Relaxed point defects in InGaP2 (R3m)

Each is one defect in a periodic cell, named by the atoms that it adds and removes. Nearby atoms may have rearranged, and its site needn't be the most stable one. Unless it was free, the lattice is the bulk crystal's, which may come from another functional.

One In vacancy (Ga16In15P32, net moment 1.5 μB), relaxed in r2SCAN:
63
Lattice="8.0277 -4.6348 -6.5869 0 9.2696 -6.5869 16.0554 9.2696 -6.5869" pbc="T T T"
P 18.068 10.431 -17.204
P 22.083 10.439 -17.238
P 20.081 13.905 -17.238
Ga 22.093 12.756 -16.5
P 20.108 9.24 -14.126
P 16.055 9.27 -14.132
P 18.056 12.794 -14.126
In 16.055 4.648 -13.163
In 22.124 7.972 -13.22
In 14.037 8.104 -13.186
In 18.074 8.104 -13.186
In 12.053 11.58 -13.163
In 16.055 11.601 -13.186
In 20.057 11.58 -13.163
In 17.966 15.174 -13.22
P 10.028 1.169 -10.651
P 12.029 4.636 -10.651
P 6.026 8.1 -10.651
P 10.029 8.1 -10.651
P 14.043 1.162 -10.617
P 8.028 4.635 -10.626
P 16.055 4.659 -10.599
P 14.048 8.111 -10.637
P 18.063 8.111 -10.637
P 8.028 11.581 -10.617
P 12.062 11.575 -10.599
P 16.055 11.587 -10.637
Ga 10.017 3.486 -9.913
Ga 14.041 3.494 -9.898
Ga 18.07 3.494 -9.898
Ga 8.028 6.932 -9.913
Ga 12.04 6.951 -9.909
Ga 20.071 6.951 -9.909
Ga 10.046 10.413 -9.898
Ga 12.061 13.902 -9.898
Ga 16.055 13.906 -9.909
Ga 16.055 6.996 -9.816
Ga 14.086 10.406 -9.816
P 8.028 -0.012 -7.553
P 4.003 6.958 -7.553
P 12.052 6.958 -7.553
P 12.003 -0.029 -7.539
P 6.018 3.475 -7.534
P 10.037 3.475 -7.534
P 14.055 3.524 -7.539
P 8.028 6.955 -7.534
P 16.055 7.334 -7.482
P 14.379 10.237 -7.482
P 5.976 10.41 -7.539
P 10.079 10.41 -7.539
In 9.986 -1.298 -6.633
In 8.028 2.304 -6.585
In 6.009 5.8 -6.585
In 10.046 5.8 -6.585
In 14.145 5.905 -6.633
In 3.869 9.297 -6.633
In 12.186 9.297 -6.633
P 3.993 2.305 -4.012
Ga 6.009 1.144 -3.311
Ga 3.995 4.632 -3.311
Ga 8.028 4.635 -3.31
Ga 1.969 1.137 -3.229
P 1.676 0.968 -0.895
